Relaxed structures: Cmcm FeAl6(111) on P-3m1 MgI2(0001)

3 cells of FeAl6(111) on 10 of MgI2(0001), with [01-1] along [5-4-10]; the film is strained by +3.4% and −0.3% in the plane and −0.5% along its normal. The learned potential PET-MAD placed the film on the substrate, for up to three pairs of terminations. DFT then relaxed up to 6 Å on each side of the interface, with the rest of the substrate held and the rest of the film rigid, and the same atoms of each slab alone.

The interface (108 Al, 18 Fe, 60 I and 30 Mg atoms), relaxed in r2SCAN+rVV10:
216
Lattice="-2.0777 10.7959 0 -12.466 -7.1972 0 0 0 44.8" pbc="T T F"
I -12.469 -2.403 6.628
I -8.314 -2.403 6.628
I -10.391 1.196 6.628
I -6.236 1.196 6.628
I -2.081 1.196 6.628
I -12.469 4.794 6.628
I -8.313 4.794 6.628
I -4.158 4.794 6.628
I -6.236 8.393 6.628
I -2.081 8.393 6.628
Mg -10.393 -3.604 8.282
Mg -12.471 -0.006 8.282
Mg -8.316 -0.006 8.282
Mg -4.16 -0.006 8.282
Mg -10.393 3.593 8.282
Mg -6.238 3.593 8.282
Mg -2.083 3.593 8.282
Mg -8.316 7.192 8.282
Mg -4.16 7.192 8.282
Mg -2.083 10.79 8.282
I -12.471 -4.803 9.942
I -10.393 -1.204 9.942
I -6.238 -1.204 9.942
I -12.471 2.395 9.942
I -8.316 2.395 9.942
I -4.16 2.395 9.942
I -10.393 5.993 9.942
I -6.238 5.993 9.942
I -2.083 5.993 9.942
I -4.16 9.592 9.942
I -10.388 -5.998 13.463
I -12.466 -2.399 13.463
I -8.311 -2.399 13.463
I -4.155 -2.399 13.463
I -10.388 1.2 13.463
I -6.233 1.199 13.463
I -2.078 1.2 13.463
I -8.311 4.798 13.463
I -4.155 4.798 13.463
I -2.078 8.397 13.463
Mg -10.388 -3.599 15.128
Mg -6.233 -3.599 15.128
Mg -12.466 0 15.128
Mg -8.311 0 15.128
Mg -4.155 0 15.128
Mg 0 0 15.128
Mg -10.388 3.599 15.128
Mg -6.233 3.599 15.128
Mg -2.078 3.599 15.128
Mg -4.155 7.197 15.128
I -12.466 -4.798 16.794
I -8.311 -4.798 16.794
I -10.388 -1.199 16.794
I -6.233 -1.199 16.794
I -2.078 -1.2 16.794
I -12.466 2.399 16.794
I -8.311 2.399 16.794
I -4.155 2.399 16.794
I -6.233 5.998 16.794
I -2.078 5.998 16.794
I -8.334 -2.407 20.229
I -12.482 4.762 20.237
I -8.318 4.764 20.218
I -4.17 4.761 20.239
I -6.233 8.386 20.233
I -12.491 -2.429 20.261
I -10.412 1.152 20.255
I -6.249 1.154 20.253
I -2.097 1.169 20.269
I -2.084 8.361 20.255
Mg -10.4 -3.618 21.889
Mg -12.482 -0.037 21.947
Mg -8.333 -0.036 21.94
Mg -4.18 -0.037 21.934
Mg -10.396 3.549 21.882
Mg -6.258 3.553 21.893
Mg -2.107 3.571 21.921
Mg -8.325 7.185 21.855
Mg -4.169 7.167 21.897
Mg -2.085 10.751 21.912
I -10.387 5.973 23.501
I -6.261 5.972 23.527
I -12.466 -4.845 23.562
I -10.42 -1.249 23.61
I -6.253 -1.25 23.591
I -12.478 2.371 23.59
I -8.331 2.367 23.57
I -4.188 2.374 23.585
I -2.124 5.958 23.587
I -4.17 9.558 23.6
Al -8.357 -3.617 26.997
Al -13.2 -2.429 26.983
Al -5.593 5.966 26.976
Al -12.419 -5.195 27.062
Al -4.803 3.215 27.067
Al -9.646 4.407 27.085
Al -8.97 -0.796 27.345
Al -6.083 0.312 27.288
Al -10.901 1.502 27.31
Al -3.283 9.931 27.313
Al -4.154 -2.024 27.355
Al -13.822 0.387 27.354
Al -8.312 2.002 27.547
Al -3.482 0.807 27.567
Al -13.16 3.212 27.561
Fe -9.831 -5.484 27.687
Fe -2.215 2.913 27.686
Fe -7.061 4.111 27.688
Al -10.731 -3.27 28.057
Al -3.105 5.132 28.066
Al -7.954 6.328 28.077
Al -6.722 -2.031 28.43
Al -11.564 -0.836 28.419
Al -3.95 7.569 28.398
Al -6.34 2.311 29.249
Fe -2.683 -1.111 29.299
Fe -7.531 0.089 29.327
Al -1.496 1.124 29.257
Fe -12.379 1.291 29.309
Al -11.186 3.518 29.256
Al -11.241 -5.504 29.525
Al -3.623 2.899 29.526
Al -8.466 4.086 29.531
Al -8.568 -4.53 29.582
Al -0.946 3.868 29.579
Al -5.791 5.058 29.579
Al -9.205 -1.756 29.821
Al -4.984 -0.116 29.826
Al -9.822 1.082 29.832
Al -1.593 6.649 29.828
Al -6.438 7.844 29.833
Al -2.207 9.485 29.834
Al -11.172 -3.151 31.126
Al -3.554 5.241 31.129
Al -8.407 6.442 31.13
Al -6.963 -1.554 31.168
Al -11.81 -0.355 31.161
Al -4.188 8.039 31.157
Al -2.803 0.06 31.494
Al -7.649 1.266 31.5
Al -12.495 2.463 31.496
Al -12.554 -6.128 31.58
Al -4.934 2.266 31.578
Al -9.782 3.468 31.581
Al -9.868 -5.592 31.847
Fe -8.603 -3.379 31.766
Al -2.249 2.804 31.847
Fe -0.982 5.02 31.763
Fe -5.829 6.218 31.762
Al -7.097 4.006 31.85
Al -4.674 -2.407 32.431
Al -9.522 -1.208 32.431
Al -1.904 7.189 32.431
Al -5.436 0.042 32.842
Al -10.284 1.241 32.842
Al -2.666 9.638 32.842
Al -12.673 -3.991 33.403
Al -5.054 4.406 33.403
Al -9.902 5.605 33.403
Fe -1.483 1.004 33.501
Fe -6.331 2.203 33.501
Fe -11.179 3.403 33.501
Al -9.995 -3.475 33.678
Al -2.377 4.922 33.678
Al -7.225 6.122 33.678
Al -7.295 -2.451 33.768
Al -12.143 -1.252 33.768
Al -4.525 7.145 33.768
Al -11.376 -6.419 34.131
Al -3.132 -0.843 34.077
Al -7.98 0.357 34.077
Al -12.828 1.556 34.077
Al -3.758 1.977 34.131
Al -8.606 3.177 34.131
Al -5.163 -2.268 35.403
Al -10.011 -1.068 35.403
Al -5.78 0.595 35.444
Al -10.628 1.794 35.444
Al -2.393 7.328 35.403
Al -3.01 10.191 35.444
Al -1.523 2.173 35.67
Al -6.371 3.373 35.67
Al -11.219 4.572 35.67
Al -11.298 -4.026 35.758
Al -3.68 4.371 35.758
Al -8.528 5.571 35.758
Fe -7.471 -1.265 35.947
Fe -12.319 -0.066 35.947
Fe -4.701 8.331 35.947
Al -8.576 -3.512 36.001
Al -0.957 4.885 36.001
Al -5.805 6.084 36.001
Al -3.435 -0.362 36.832
Al -8.283 0.837 36.832
Al -13.131 2.037 36.832
Al -11.769 -6.285 37.145
Al -4.151 2.112 37.145
Al -8.999 3.311 37.145
Fe -12.711 -4.118 37.596
Fe -5.093 4.279 37.596
Fe -9.941 5.479 37.596
Al -6.736 -3.143 37.843
Al -11.584 -1.943 37.843
Al -3.966 6.454 37.843
Al -8.937 -1.503 37.946
Al -6.02 -0.444 37.895
Al -13.785 -0.304 37.946
Al -10.868 0.755 37.895
Al -6.167 8.093 37.946
Al -3.249 9.152 37.895
Al -10.119 -4.336 38.187
Al -1.694 1.203 38.224
Al -6.542 2.402 38.224
Al -11.39 3.602 38.224
Al -2.501 4.061 38.187
Al -7.348 5.26 38.187

The strained slab of Cmcm FeAl6(111) alone (108 Al and 18 Fe atoms), relaxed in r2SCAN+rVV10:
126
Lattice="-2.0777 10.7959 0 -12.466 -7.1972 0 0 0 25.6" pbc="T T F"
Al -8.378 -3.627 7.15
Al -13.226 -2.428 7.15
Al -5.608 5.969 7.15
Al -12.433 -5.182 7.24
Al -4.815 3.215 7.24
Al -9.663 4.414 7.24
Al -4.144 -2.005 7.519
Al -8.991 -0.805 7.519
Al -6.098 0.296 7.462
Al -13.839 0.394 7.519
Al -10.945 1.498 7.463
Al -3.328 9.894 7.463
Al -3.494 0.798 7.705
Al -8.341 1.998 7.704
Al -13.19 3.197 7.705
Fe -9.854 -5.489 7.848
Fe -2.236 2.907 7.848
Fe -7.083 4.107 7.848
Al -10.745 -3.277 8.262
Al -3.127 5.12 8.262
Al -7.975 6.319 8.263
Al -6.733 -2.041 8.596
Al -11.581 -0.841 8.595
Al -3.963 7.556 8.596
Al -1.514 1.101 9.409
Al -6.361 2.3 9.409
Al -11.21 3.5 9.41
Fe -2.703 -1.124 9.494
Fe -7.55 0.076 9.494
Fe -12.398 1.275 9.493
Al -11.255 -5.52 9.696
Al -8.582 -4.549 9.749
Al -3.637 2.876 9.696
Al -0.964 3.847 9.749
Al -8.485 4.075 9.696
Al -5.812 5.047 9.749
Al -9.223 -1.762 9.999
Al -4.995 -0.128 9.989
Al -9.843 1.072 9.989
Al -1.604 6.635 9.999
Al -6.452 7.834 9.999
Al -2.225 9.468 9.989
Al -11.188 -3.165 11.295
Al -6.976 -1.566 11.336
Al -11.824 -0.367 11.335
Al -3.57 5.232 11.295
Al -8.418 6.431 11.295
Al -4.206 8.03 11.336
Al -12.571 -6.145 11.747
Al -2.822 0.053 11.668
Al -7.67 1.253 11.668
Al -4.953 2.252 11.747
Al -12.518 2.452 11.668
Al -9.801 3.452 11.747
Fe -8.613 -3.392 11.934
Fe -0.995 5.005 11.934
Fe -5.843 6.204 11.934
Al -9.884 -5.604 12.02
Al -2.266 2.793 12.02
Al -7.114 3.993 12.02
Al -4.689 -2.422 12.601
Al -9.537 -1.223 12.601
Al -1.919 7.174 12.601
Al -5.451 0.027 13.012
Al -10.299 1.227 13.012
Al -2.681 9.623 13.012
Al -12.688 -4.006 13.573
Al -5.069 4.391 13.573
Al -9.917 5.59 13.573
Fe -1.498 0.989 13.671
Fe -6.346 2.188 13.671
Fe -11.194 3.388 13.671
Al -10.011 -3.489 13.848
Al -2.392 4.907 13.848
Al -7.24 6.107 13.848
Al -7.31 -2.466 13.938
Al -12.158 -1.267 13.938
Al -4.54 7.13 13.938
Al -3.147 -0.858 14.247
Al -7.995 0.342 14.247
Al -12.843 1.542 14.247
Al -11.391 -6.434 14.301
Al -3.773 1.962 14.301
Al -8.621 3.162 14.301
Al -5.178 -2.283 15.573
Al -10.026 -1.083 15.573
Al -5.795 0.58 15.614
Al -10.643 1.779 15.614
Al -2.408 7.314 15.573
Al -3.025 10.176 15.614
Al -1.538 2.158 15.84
Al -6.386 3.358 15.84
Al -11.234 4.557 15.84
Al -11.313 -4.041 15.928
Al -3.695 4.356 15.928
Al -8.543 5.556 15.928
Fe -7.486 -1.28 16.117
Fe -12.334 -0.081 16.117
Fe -4.716 8.316 16.117
Al -8.591 -3.527 16.171
Al -0.972 4.87 16.171
Al -5.82 6.069 16.171
Al -3.45 -0.377 17.002
Al -8.298 0.822 17.002
Al -13.146 2.022 17.002
Al -11.784 -6.3 17.315
Al -4.166 2.097 17.315
Al -9.014 3.297 17.315
Fe -12.726 -4.133 17.766
Fe -5.108 4.264 17.766
Fe -9.956 5.464 17.766
Al -6.751 -3.158 18.013
Al -11.599 -1.958 18.013
Al -3.981 6.439 18.013
Al -8.952 -1.518 18.116
Al -6.035 -0.459 18.065
Al -10.883 0.74 18.065
Al -1.334 6.879 18.116
Al -6.182 8.078 18.116
Al -3.265 9.137 18.065
Al -10.134 -4.351 18.357
Al -1.709 1.188 18.395
Al -6.557 2.387 18.395
Al -11.405 3.587 18.395
Al -2.515 4.046 18.357
Al -7.363 5.246 18.357
